Relaxed structures from a DFT study of GeH4 adsorbed on hydroxylated bixbyite Y2O3(111), with 3.1 bridging OH per nm²

They can include metastable forms and reference structures, such as a clean host or a free molecule. Learned potentials proposed many of the starting structures, and made any amorphous part.

A slab (GeH16O78Y48), relaxed in r2SCAN+rVV10 with the first 49 atoms held:
143
Lattice="14.9658 0 0 -7.4829 12.9608 0 0 0 28" pbc="T T F"
H -1.825 3.313 5.002
H 5.525 9.718 5.001
H -3.696 12.884 5
H 0.259 6.599 5.153
H -1.896 9.438 5.152
H 1.629 9.884 5.155
O -1.912 3.443 5.949
O 5.454 9.578 5.948
O -3.539 12.895 5.947
O 0.044 6.606 6.089
O -1.782 9.615 6.089
O 1.737 9.692 6.09
O 3.625 6.319 6.573
O -3.821 6.657 6.573
O 0.195 12.936 6.573
O 10.947 0.073 6.771
O 9.253 3.142 6.771
O 2.075 3.438 6.77
O 5.58 3.372 6.772
O 7.615 6.438 6.772
O 9.425 9.44 6.77
Y -1.958 5.545 7.085
Y 3.656 8.487 7.086
Y -1.699 11.879 7.085
Y 3.739 2.058 7.239
Y 7.326 2.067 7.162
Y 11.31 2.204 7.24
Y 9.509 5.306 7.162
Y 5.612 5.577 7.162
Y 7.397 8.688 7.24
Y 1.765 5.472 7.426
Y -0.001 8.637 7.362
Y -3.624 8.691 7.426
Y 1.857 11.748 7.427
Y 0.221 2.395 7.503
Y -5.519 11.567 7.505
Y 5.295 11.95 7.504
O 1.839 0.818 7.775
O 13.335 1.179 7.775
O 7.274 10.954 7.776
O 5.481 0.798 8.087
O 11.531 4.343 8.086
O -0.264 4.528 8.118
O 5.435 7.81 8.087
O 3.69 10.464 8.118
O -3.429 10.92 8.118
O -1.657 7.545 8.301
O 1.773 7.75 8.301
O -0.12 10.617 8.302
O 7.572 2.314 9.308
O 5.703 5.242 9.308
O 9.173 5.396 9.308
O 11.026 1.927 9.478
O 3.641 2.443 9.477
O 7.78 8.581 9.478
O 2.045 5.155 9.643
O -4.038 8.607 9.643
O 1.992 12.149 9.644
O 0.229 2.148 9.733
O -5.736 11.684 9.735
O 5.505 12.081 9.734
Y 2.101 0.946 10.111
Y 13.094 1.343 10.111
Y 7.253 10.663 10.112
Y 5.617 1.342 10.189
Y 10.993 4.189 10.188
Y 5.839 7.421 10.189
Y 0.005 4.321 10.324
Y -3.741 10.791 10.324
Y 3.734 10.8 10.325
Y 7.483 4.317 10.36
Y 9.13 1.215 10.487
Y 3.973 4.442 10.487
Y 1.876 7.292 10.535
Y 9.346 7.295 10.487
Y -2.104 7.685 10.535
Y 0.226 10.935 10.536
O -0.225 6.486 10.907
O 1.975 9.518 10.908
O -1.752 9.908 10.909
O 4.026 0.023 11.01
O 12.931 3.471 11.01
O 5.491 9.459 11.011
O 7.186 0.062 11.188
O 11.316 6.188 11.188
O 3.945 6.702 11.188
O 5.785 3.229 11.393
O 9.274 3.391 11.393
O 7.39 6.331 11.393
O 13.184 0.865 12.35
O 1.643 1.106 12.35
O 7.621 10.98 12.351
O 0.273 4.122 12.533
O -4.048 10.659 12.532
O 3.773 11.131 12.534
O 9.535 0.828 12.585
O 3.435 4.285 12.585
O 9.479 7.839 12.586
O 1.641 7.459 12.849
O -1.841 7.805 12.849
O 0.2 10.648 12.85
Y -0.209 6.242 13.149
Y 2.178 9.653 13.148
Y -1.76 3.157 13.216
Y 5.626 9.854 13.217
Y -1.972 10.015 13.15
Y -3.867 12.902 13.216
Y 7.483 12.958 13.287
Y 3.654 6.429 13.423
Y -3.739 6.577 13.423
Y 0.085 12.906 13.424
Y 9.355 3.051 13.544
Y 5.45 3.329 13.544
Y 7.643 6.572 13.544
Y 11.318 0.146 13.572
Y 1.953 3.082 13.572
Y 9.178 9.725 13.572
O 7.348 2.192 13.925
O -2.066 5.196 13.879
O 9.391 5.264 13.925
O 5.709 5.497 13.925
O 4.013 8.569 13.879
O -1.948 12.147 13.879
O 3.811 1.967 14.097
O 11.354 2.313 14.097
O 7.283 8.672 14.098
O -0.048 2.03 14.563
O 5.745 11.9 14.564
O -5.698 11.982 14.563
O 1.894 5.211 14.706
O -3.906 8.718 14.703
O 2.02 11.996 14.708
H -0.282 2.04 15.495
H 5.855 11.693 15.495
H -5.572 12.18 15.495
H 1.803 5.327 15.655
H -0.489 7.292 15.663
H -3.755 8.739 15.652
H 1.437 8.882 15.663
H -0.904 9.755 15.662
H 1.963 11.86 15.657
Ge 0.015 8.643 16.16
H 0.015 8.645 17.68

A slab (GeH16O78Y48), relaxed in r2SCAN+rVV10 with the first 49 atoms held:
143
Lattice="14.9658 0 0 -7.4829 12.9608 0 0 0 28" pbc="T T F"
H -1.825 3.313 5.002
H 5.525 9.718 5.001
H -3.696 12.884 5
H 0.259 6.599 5.153
H -1.896 9.438 5.152
H 1.629 9.884 5.155
O -1.912 3.443 5.949
O 5.454 9.578 5.948
O -3.539 12.895 5.947
O 0.044 6.606 6.089
O -1.782 9.615 6.089
O 1.737 9.692 6.09
O 3.625 6.319 6.573
O -3.821 6.657 6.573
O 0.195 12.936 6.573
O 10.947 0.073 6.771
O 9.253 3.142 6.771
O 2.075 3.438 6.77
O 5.58 3.372 6.772
O 7.615 6.438 6.772
O 9.425 9.44 6.77
Y -1.958 5.545 7.085
Y 3.656 8.487 7.086
Y -1.699 11.879 7.085
Y 3.739 2.058 7.239
Y 7.326 2.067 7.162
Y 11.31 2.204 7.24
Y 9.509 5.306 7.162
Y 5.612 5.577 7.162
Y 7.397 8.688 7.24
Y 1.765 5.472 7.426
Y -0.001 8.637 7.362
Y -3.624 8.691 7.426
Y 1.857 11.748 7.427
Y 0.221 2.395 7.503
Y -5.519 11.567 7.505
Y 5.295 11.95 7.504
O 1.839 0.818 7.775
O 13.335 1.179 7.775
O 7.274 10.954 7.776
O 5.481 0.798 8.087
O 11.531 4.343 8.086
O -0.264 4.528 8.118
O 5.435 7.81 8.087
O 3.69 10.464 8.118
O -3.429 10.92 8.118
O -1.657 7.545 8.301
O 1.773 7.75 8.301
O -0.12 10.617 8.302
O 7.57 2.314 9.308
O 5.702 5.242 9.308
O 9.171 5.396 9.307
O 11.026 1.926 9.477
O 3.641 2.443 9.478
O 7.78 8.582 9.478
O 2.046 5.154 9.642
O -4.039 8.608 9.644
O 1.991 12.148 9.644
O 0.229 2.148 9.733
O -5.735 11.684 9.735
O 5.505 12.081 9.734
Y 2.101 0.946 10.112
Y 13.094 1.343 10.112
Y 7.253 10.664 10.112
Y 5.617 1.341 10.189
Y 10.991 4.188 10.188
Y 5.838 7.421 10.189
Y 0.005 4.321 10.324
Y -3.739 10.792 10.325
Y 3.734 10.801 10.325
Y 7.482 4.317 10.36
Y 9.129 1.214 10.485
Y 3.973 4.44 10.487
Y 1.877 7.289 10.533
Y 9.344 7.295 10.487
Y -2.106 7.684 10.534
Y 0.225 10.933 10.539
O -0.225 6.486 10.907
O 1.974 9.517 10.907
O -1.75 9.909 10.914
O 4.025 0.023 11.011
O 12.93 3.472 11.009
O 5.491 9.46 11.011
O 7.185 0.058 11.19
O 11.312 6.186 11.185
O 3.946 6.7 11.187
O 5.784 3.229 11.393
O 9.272 3.392 11.392
O 7.389 6.332 11.393
O 13.185 0.868 12.35
O 1.642 1.109 12.351
O 7.622 10.981 12.351
O 0.273 4.126 12.532
O -4.047 10.659 12.533
O 3.77 11.13 12.537
O 9.534 0.831 12.581
O 3.434 4.284 12.586
O 9.478 7.839 12.586
O 1.645 7.454 12.844
O -1.852 7.798 12.833
O 0.202 10.641 12.87
Y -0.21 6.245 13.146
Y 2.181 9.642 13.144
Y -1.76 3.159 13.216
Y 5.627 9.855 13.218
Y -1.975 10.009 13.156
Y -3.865 12.902 13.217
Y -7.484 12.959 13.287
Y 3.654 6.426 13.422
Y -3.74 6.575 13.419
Y 0.086 12.908 13.429
Y 9.353 3.051 13.543
Y 5.449 3.328 13.544
Y 7.642 6.572 13.544
Y 11.315 0.15 13.572
Y 1.95 3.083 13.573
Y 9.178 9.726 13.571
O 7.346 2.192 13.925
O -2.064 5.199 13.879
O 9.389 5.264 13.924
O 5.709 5.495 13.926
O 4.017 8.565 13.876
O -1.948 12.144 13.88
O 3.809 1.968 14.099
O 11.354 2.318 14.093
O 7.285 8.674 14.099
O -0.048 2.032 14.563
O 5.745 11.902 14.563
O -5.698 11.983 14.563
O 1.879 5.22 14.705
O -3.893 8.725 14.697
O 2.018 12.047 14.721
H -0.709 8.411 15.137
H -0.283 2.044 15.495
H 5.853 11.696 15.495
H -5.572 12.181 15.495
H -3.752 8.73 15.648
H 1.802 5.333 15.656
H 1.616 9.088 15.716
H 1.958 11.892 15.667
Ge 0.169 9.074 16.204
H -0.324 10.491 16.441
H 0.098 8.247 17.478

A slab (GeH16O78Y48), relaxed in r2SCAN+rVV10 with the first 49 atoms held:
143
Lattice="14.9658 0 0 -7.4829 12.9608 0 0 0 28" pbc="T T F"
H -1.825 3.313 5.002
H 5.525 9.718 5.001
H -3.696 12.884 5
H 0.259 6.599 5.153
H -1.896 9.438 5.152
H 1.629 9.884 5.155
O -1.912 3.443 5.949
O 5.454 9.578 5.948
O -3.539 12.895 5.947
O 0.044 6.606 6.089
O -1.782 9.615 6.089
O 1.737 9.692 6.09
O 3.625 6.319 6.573
O -3.821 6.657 6.573
O 0.195 12.936 6.573
O 10.947 0.073 6.771
O 9.253 3.142 6.771
O 2.075 3.438 6.77
O 5.58 3.372 6.772
O 7.615 6.438 6.772
O 9.425 9.44 6.77
Y -1.958 5.545 7.085
Y 3.656 8.487 7.086
Y -1.699 11.879 7.085
Y 3.739 2.058 7.239
Y 7.326 2.067 7.162
Y 11.31 2.204 7.24
Y 9.509 5.306 7.162
Y 5.612 5.577 7.162
Y 7.397 8.688 7.24
Y 1.765 5.472 7.426
Y -0.001 8.637 7.362
Y -3.624 8.691 7.426
Y 1.857 11.748 7.427
Y 0.221 2.395 7.503
Y -5.519 11.567 7.505
Y 5.295 11.95 7.504
O 1.839 0.818 7.775
O 13.335 1.179 7.775
O 7.274 10.954 7.776
O 5.481 0.798 8.087
O 11.531 4.343 8.086
O -0.264 4.528 8.118
O 5.435 7.81 8.087
O 3.69 10.464 8.118
O -3.429 10.92 8.118
O -1.657 7.545 8.301
O 1.773 7.75 8.301
O -0.12 10.617 8.302
O 7.57 2.314 9.308
O 5.702 5.242 9.308
O 9.171 5.396 9.307
O 11.026 1.926 9.477
O 3.641 2.443 9.478
O 7.78 8.582 9.478
O 2.045 5.154 9.642
O -4.039 8.608 9.644
O 1.991 12.148 9.644
O 0.229 2.148 9.733
O -5.735 11.684 9.735
O 5.505 12.081 9.734
Y 2.101 0.946 10.112
Y 13.094 1.343 10.112
Y 7.253 10.664 10.112
Y 5.617 1.34 10.189
Y 10.991 4.188 10.188
Y 5.838 7.421 10.189
Y 0.005 4.321 10.324
Y -3.739 10.792 10.325
Y 3.734 10.801 10.325
Y 7.482 4.317 10.36
Y 9.129 1.214 10.485
Y 3.973 4.44 10.487
Y 1.877 7.289 10.533
Y 9.344 7.295 10.487
Y -2.106 7.684 10.533
Y 0.225 10.933 10.539
O -0.225 6.486 10.907
O 1.974 9.517 10.907
O -1.75 9.909 10.914
O 4.025 0.023 11.011
O 12.931 3.472 11.009
O 5.491 9.46 11.011
O 7.186 0.058 11.19
O 11.312 6.186 11.185
O 3.946 6.7 11.187
O 5.784 3.228 11.393
O 9.272 3.392 11.392
O 7.388 6.332 11.393
O 13.186 0.868 12.349
O 1.642 1.109 12.351
O 7.622 10.981 12.351
O 0.273 4.126 12.533
O -4.047 10.659 12.533
O 3.77 11.13 12.537
O 9.534 0.831 12.58
O 3.434 4.284 12.586
O 9.478 7.839 12.586
O 1.645 7.454 12.845
O -1.852 7.798 12.833
O 0.202 10.641 12.871
Y -0.21 6.246 13.146
Y 2.181 9.642 13.145
Y -1.76 3.16 13.216
Y 5.627 9.855 13.218
Y -1.974 10.009 13.155
Y -3.865 12.902 13.217
Y -7.484 12.959 13.287
Y 3.655 6.426 13.422
Y -3.741 6.575 13.419
Y 0.086 12.908 13.429
Y 9.353 3.051 13.543
Y 5.449 3.328 13.544
Y 7.641 6.572 13.544
Y 11.315 0.15 13.572
Y 1.951 3.083 13.573
Y 9.178 9.726 13.571
O 7.346 2.192 13.925
O -2.064 5.199 13.879
O 9.389 5.264 13.924
O 5.709 5.495 13.926
O 4.017 8.565 13.876
O -1.948 12.145 13.879
O 3.809 1.967 14.099
O 11.354 2.318 14.093
O 7.284 8.674 14.099
O -0.048 2.032 14.563
O 5.745 11.902 14.563
O -5.698 11.983 14.564
O 1.881 5.219 14.706
O -3.894 8.725 14.698
O 2.019 12.048 14.721
H -0.726 8.418 15.142
H -0.283 2.044 15.495
H 5.852 11.696 15.495
H -5.572 12.181 15.495
H -3.753 8.728 15.648
H 1.805 5.333 15.657
H 1.598 9.098 15.72
H 1.959 11.894 15.667
Ge 0.147 9.103 16.199
H -0.341 10.528 16.397
H 0.063 8.308 17.492
